Relaxed structures: Pm-3m RuAl(110) on Fm-3m PaN(110)

4 cells of RuAl(110) on 3 of PaN(110), with [001] along [1-1-2]; the film is strained by +1.5% and +1.5% in the plane and −0.9% along its normal. The learned potential PET-MAD placed the film on the substrate, for up to three pairs of terminations. DFT then relaxed up to 6 Å on each side of the interface, with the rest of the substrate held and the rest of the film rigid, and the same atoms of each slab alone.

The interface (24 Al, 21 N, 21 Pa and 24 Ru atoms), relaxed in r2SCAN+rVV10:
90
Lattice="3.4898 4.9353 0 -6.9796 4.9353 0 0 0 38.4" pbc="T T F"
Pa -3.483 4.901 7.667
Pa 0.007 4.901 7.667
Pa -3.483 9.837 7.667
N -3.485 2.543 7.794
N 0.005 2.543 7.794
N -3.485 7.479 7.794
Pa -1.737 2.454 9.232
N -5.236 4.929 9.204
N -1.747 4.929 9.204
N 1.743 4.929 9.204
Pa -5.227 7.39 9.232
Pa -1.737 7.39 9.232
Pa -6.971 4.936 11.031
Pa -3.481 4.936 11.031
Pa 0.009 4.936 11.031
N -3.489 2.484 11.113
N 0.001 2.484 11.113
N -3.489 7.419 11.113
Pa -1.745 2.468 12.786
Pa 1.745 2.468 12.786
N -5.235 4.935 12.786
N -1.745 4.935 12.786
N 1.745 4.935 12.786
Pa -1.745 7.403 12.786
N 0 2.469 14.548
Pa -3.491 4.938 14.52
Pa 0.002 4.941 14.541
Pa 3.486 4.933 14.541
N -3.481 7.406 14.508
N -0.01 7.403 14.508
Pa -1.753 2.467 16.293
N -5.253 4.943 16.309
N -1.729 4.929 16.309
Pa -5.228 7.408 16.293
Pa -1.746 7.405 16.282
N 1.745 4.937 16.415
N -0.002 2.474 17.67
N -3.522 2.592 17.874
Pa -3.491 4.94 17.916
N -3.461 7.292 17.874
Pa -0.011 4.964 18.059
Pa -3.481 9.85 18.06
Ru -2.691 2.413 19.975
Ru -4.293 7.471 19.975
Al -0.002 2.474 20.23
Ru -0.963 4.9 20.176
Ru -6.02 4.982 20.176
Al -1.747 7.409 20.302
Al 1.743 4.942 20.485
Al -3.491 4.942 20.642
Ru -0.84 1.265 22.337
Ru 0.836 3.684 22.337
Al 0.061 6.197 22.328
Al -3.555 8.623 22.328
Al -1.785 3.637 22.362
Ru -4.408 3.664 22.404
Al -5.199 6.247 22.362
Ru -2.576 6.22 22.405
Ru -6.114 4.946 24.409
Ru -0.871 4.939 24.409
Al 1.742 4.942 24.421
Ru -2.623 2.465 24.452
Al -0.002 2.475 24.457
Al -3.492 4.942 24.451
Ru -4.361 7.419 24.452
Al -1.747 7.41 24.497
Ru -0.875 1.241 26.528
Ru -4.364 3.708 26.528
Al -1.748 3.709 26.512
Ru 0.87 3.709 26.528
Al -5.238 6.177 26.512
Ru -2.62 6.176 26.528
Al -0.003 6.177 26.512
Al -3.493 8.644 26.512
Ru -2.619 2.475 28.575
Al -0.002 2.475 28.609
Ru -6.109 4.943 28.575
Al -3.492 4.943 28.609
Ru -0.874 4.943 28.575
Al 1.743 4.943 28.609
Ru -4.364 7.411 28.575
Al -1.747 7.411 28.609
Al -1.746 3.712 30.623
Al -5.236 6.179 30.623
Al -0.001 6.179 30.623
Al -3.491 8.647 30.623
Ru -0.872 1.244 30.651
Ru -4.362 3.711 30.651
Ru 0.873 3.711 30.651
Ru -2.617 6.179 30.651

The strained slab of Pm-3m RuAl(110) alone (24 Al and 24 Ru atoms), relaxed in r2SCAN+rVV10:
48
Lattice="3.4898 4.9353 0 -6.9796 4.9353 0 0 0 24" pbc="T T F"
Ru -2.634 2.489 6.815
Al -0.016 2.489 6.838
Ru -6.123 4.957 6.815
Al -3.506 4.957 6.838
Ru -0.889 4.957 6.815
Al 1.729 4.957 6.838
Ru -4.379 7.425 6.815
Al -1.761 7.425 6.838
Ru -0.889 1.255 8.897
Ru -4.379 3.723 8.897
Al -1.761 3.723 8.874
Ru 0.856 3.723 8.897
Al -5.251 6.191 8.874
Ru -2.634 6.191 8.897
Al -0.016 6.191 8.874
Al -3.506 8.658 8.874
Ru -2.634 2.489 10.956
Al -0.017 2.489 10.962
Ru -6.124 4.957 10.956
Al -3.507 4.957 10.962
Ru -0.89 4.957 10.956
Al 1.728 4.957 10.962
Ru -4.379 7.424 10.956
Al -1.762 7.425 10.962
Ru -0.889 1.255 13.046
Ru -4.379 3.722 13.046
Al -1.763 3.723 13.029
Ru 0.856 3.722 13.046
Al -5.253 6.191 13.029
Ru -2.634 6.19 13.046
Al -0.018 6.191 13.029
Al -3.508 8.658 13.029
Ru -2.634 2.489 15.092
Al -0.017 2.489 15.127
Ru -6.123 4.957 15.092
Al -3.507 4.957 15.127
Ru -0.889 4.957 15.092
Al 1.728 4.957 15.127
Ru -4.379 7.425 15.092
Al -1.762 7.425 15.127
Al -1.761 3.725 17.14
Al -5.251 6.193 17.14
Al -0.016 6.193 17.14
Al -3.506 8.661 17.14
Ru -0.886 1.257 17.168
Ru -4.376 3.725 17.168
Ru 0.859 3.725 17.168
Ru -2.631 6.193 17.168
